Orthorhombic Fr2Cd2BrCl5 from first principles

This crystal was modelled from FrMnCl3 (P63/mmc; itself a constructed crystal) by replacing 16.7% of the Cl by Br in an ordered pattern, then replacing Mn by Cd.

The geometry is from HSE06 (480 eV cutoff) under symmetry constraints. Single-point runs followed with the hybrid DD-RSH-CAM. Values from r2SCAN and r2SCAN+rVV10 follow a separate relaxation.

Computing times, on virtual CPUs of a shared AMD EPYC server
Method | k-points | One run
HSE06 | 2×2×3 | 2 min on 1 CPU
r2SCAN | 4×4×5 | 1.8 min on 1 CPU
r2SCAN+rVV10 | 4×4×5 | 62 s on 1 CPU
DD-RSH-CAM | 3×3×3 | 2.5 min on 2 CPUs
One run is the wall time to compute the 10-atom cell from scratch, at fixed geometry with those k-points, plus any analysis of its bands, orbitals and charges, which differs between methods. One run of DD-RSH-CAM leaves out the run for its permittivity. Semilocal runs correct the energies, forces and stresses of HSE06 for a coarse k-mesh, and a single run's time leaves them out.

The formation energy's elemental references include the Br2 molecule. DD-RSH-CAM is a range-separated dielectric-dependent hybrid on PBE, with full exact exchange at short range and a share 1/ε∞ at long range. Its range is here the published mean, and isn't fitted. By the cell's electronic permittivity in PBEsol, 1/ε∞ is 32.8%. The HSE06 k-mesh is coarse, which can put its gap about 0.05 eV off.

The crystal is orthorhombic (Amm2). Its primitive cell in fractional coordinates:
a, b, c = 7.672, 7.641, 6.642 Å; α, β, γ = 90°, 90°, 120.13°
Br 0.8327 0.6655 0.25
Cl 0.1582 0.3165 0.75
Cl 0.159 0.849 0.75
Cl 0.8451 0.1567 0.25
Cl 0.3116 0.1567 0.25
Cl 0.6899 0.849 0.75
Cd 0.0018 0.0037 0.999
Cd 0.0018 0.0037 0.501
Fr 0.3346 0.6692 0.25
Fr 0.6651 0.3302 0.75

Property | HSE06 | r2SCAN | r2SCAN+rVV10 | DD-RSH-CAM
Band gap (eV) | 4.71 | 4.08 | 4.02 | 6.44
Formation energy (eV/atom) | −1.587 | −1.742 | −1.806 | n/a
Volume per atom (Å³) | 33.68 | 32.45 | 30.87 | n/a
Harmonic-mean electron mass (m_e) | n/a | 0.387 | 0.369 | n/a
Harmonic-mean hole mass (m_e) | n/a | 1.29 | 1.16 | n/a

In HSE06 the gap is direct.

At 0 K, HSE06 finds no imaginary vibration at the zone centre, though PBEsol in a DFT program finds almost no stiffness against one strain.